Relaxed structures from a DFT study of these cases:
- an inhibitor layer of (dimethylamino)trimethylsilane (bound by SiMe3(NMe2) → SiC5H14N* + ½ H2) on bare NiSi(010), in the setting Pnma, whose b is the shortest axis
- a full inhibitor layer of (dimethylamino)trimethylsilane (bound by SiMe3(NMe2) → SiC5H14N* + ½ H2) on bare NiSi(010), in the setting Pnma, whose b is the shortest axis

They can include metastable forms and reference structures, such as a clean host or a free molecule. Learned potentials proposed many of the starting structures, and made any amorphous part.

A slab (40 Ni and 40 Si atoms), relaxed in r2SCAN+rVV10 with the first 32 atoms held:
80
Lattice="10.1792 0 0 0 11.0949 0 0 0 25" pbc="T T F"
Si 4.181 0.468 6
Si 9.271 0.468 6
Si 1.636 2.305 6
Si 6.726 2.305 6
Ni 5.048 3.819 6
Ni 10.138 3.819 6
Ni 2.503 4.502 6
Ni 7.593 4.502 6
Si 4.181 6.016 6
Si 9.271 6.016 6
Si 1.636 7.853 6
Si 6.726 7.853 6
Ni 5.048 9.367 6
Ni 10.138 9.367 6
Ni 2.503 10.049 6
Ni 7.593 10.049 6
Ni 2.586 1.045 7.674
Ni 7.676 1.045 7.674
Ni 0.041 1.728 7.674
Ni 5.131 1.728 7.674
Si 3.453 3.242 7.674
Si 8.543 3.242 7.674
Si 0.908 5.079 7.674
Si 5.998 5.079 7.674
Ni 2.586 6.593 7.674
Ni 7.676 6.593 7.674
Ni 0.041 7.276 7.674
Ni 5.131 7.276 7.674
Si 3.453 8.79 7.674
Si 8.543 8.79 7.674
Si 0.908 10.626 7.674
Si 5.998 10.626 7.674
Si 4.181 5.863 9.209
Si 9.271 5.863 9.209
Si 1.637 8.006 9.209
Si 6.726 8.006 9.209
Si 4.165 0.564 9.42
Si 9.255 0.563 9.42
Si 1.62 2.21 9.42
Si 6.71 2.21 9.42
Ni 5.029 3.732 9.374
Ni 10.119 3.732 9.374
Ni 2.473 4.41 9.354
Ni 7.562 4.41 9.354
Ni 5.017 9.459 9.354
Ni 10.107 9.459 9.354
Ni 2.484 10.137 9.374
Ni 7.574 10.137 9.375
Ni 2.587 6.61 10.658
Ni 7.676 6.61 10.658
Ni 0.042 7.258 10.658
Ni 5.131 7.258 10.658
Si 0.886 5.154 10.928
Si 5.975 5.154 10.928
Si 3.431 8.715 10.928
Si 8.52 8.714 10.928
Ni 2.537 1.098 11.237
Ni 7.627 1.097 11.237
Ni 5.082 1.676 11.237
Ni 10.172 1.677 11.237
Si 3.48 3.321 11.168
Si 8.57 3.32 11.168
Si 0.937 10.548 11.168
Si 6.025 10.548 11.168
Ni 2.465 4.935 12.538
Ni 7.555 4.934 12.538
Ni 5.01 8.934 12.538
Ni 10.1 8.935 12.537
Si 4.128 0.015 12.629
Si 9.218 0.015 12.627
Si 1.583 2.759 12.629
Si 6.673 2.759 12.628
Ni 4.969 4.181 12.612
Ni 10.059 4.181 12.612
Si 4.271 6.409 12.615
Si 9.361 6.409 12.614
Si 1.726 7.459 12.615
Si 6.816 7.46 12.614
Ni 2.424 9.687 12.613
Ni 7.514 9.688 12.612

A slab (40 Ni and 40 Si atoms), relaxed in r2SCAN+rVV10 with the first 32 atoms held:
80
Lattice="10.1792 0 0 0 11.0949 0 0 0 25" pbc="T T F"
Si 4.181 0.468 6
Si 9.271 0.468 6
Si 1.636 2.305 6
Si 6.726 2.305 6
Ni 5.048 3.819 6
Ni 10.138 3.819 6
Ni 2.503 4.502 6
Ni 7.593 4.502 6
Si 4.181 6.016 6
Si 9.271 6.016 6
Si 1.636 7.853 6
Si 6.726 7.853 6
Ni 5.048 9.367 6
Ni 10.138 9.367 6
Ni 2.503 10.049 6
Ni 7.593 10.049 6
Ni 2.586 1.045 7.674
Ni 7.676 1.045 7.674
Ni 0.041 1.728 7.674
Ni 5.131 1.728 7.674
Si 3.453 3.242 7.674
Si 8.543 3.242 7.674
Si 0.908 5.079 7.674
Si 5.998 5.079 7.674
Ni 2.586 6.593 7.674
Ni 7.676 6.593 7.674
Ni 0.041 7.276 7.674
Ni 5.131 7.276 7.674
Si 3.453 8.79 7.674
Si 8.543 8.79 7.674
Si 0.908 10.626 7.674
Si 5.998 10.626 7.674
Si 4.183 0.32 9.212
Si 9.27 0.321 9.213
Si 1.637 2.454 9.213
Si 6.727 2.453 9.213
Ni 7.563 9.962 9.35
Ni 5.019 3.907 9.352
Ni 10.108 3.908 9.352
Ni 2.484 4.587 9.373
Ni 7.574 4.587 9.373
Si 4.165 6.107 9.418
Si 9.254 6.109 9.419
Si 1.619 7.762 9.417
Si 6.71 7.76 9.419
Ni 5.03 9.281 9.371
Ni 10.118 9.282 9.374
Ni 2.474 9.961 9.354
Ni 2.588 1.062 10.668
Ni 7.676 1.062 10.671
Ni 0.042 1.713 10.667
Ni 5.133 1.71 10.668
Si 3.433 3.169 10.929
Si 8.521 3.17 10.93
Si 0.888 10.699 10.931
Si 5.978 10.697 10.93
Si 0.933 5.005 11.162
Si 6.023 5.005 11.163
Ni 2.538 6.646 11.229
Ni 7.628 6.645 11.235
Ni 5.083 7.226 11.227
Ni 10.172 7.226 11.23
Si 3.481 8.867 11.165
Si 8.567 8.869 11.162
Ni 5.01 3.398 12.539
Ni 10.1 3.401 12.538
Ni 2.467 10.47 12.54
Ni 7.557 10.468 12.54
Si 9.362 0.85 12.615
Si 4.271 0.852 12.616
Si 1.725 1.924 12.615
Si 6.819 1.931 12.617
Ni 2.423 4.151 12.606
Ni 7.515 4.154 12.61
Si 4.127 5.572 12.626
Si 9.22 5.575 12.632
Si 1.585 8.298 12.628
Si 6.675 8.296 12.632
Ni 4.97 9.721 12.611
Ni 10.06 9.717 12.609
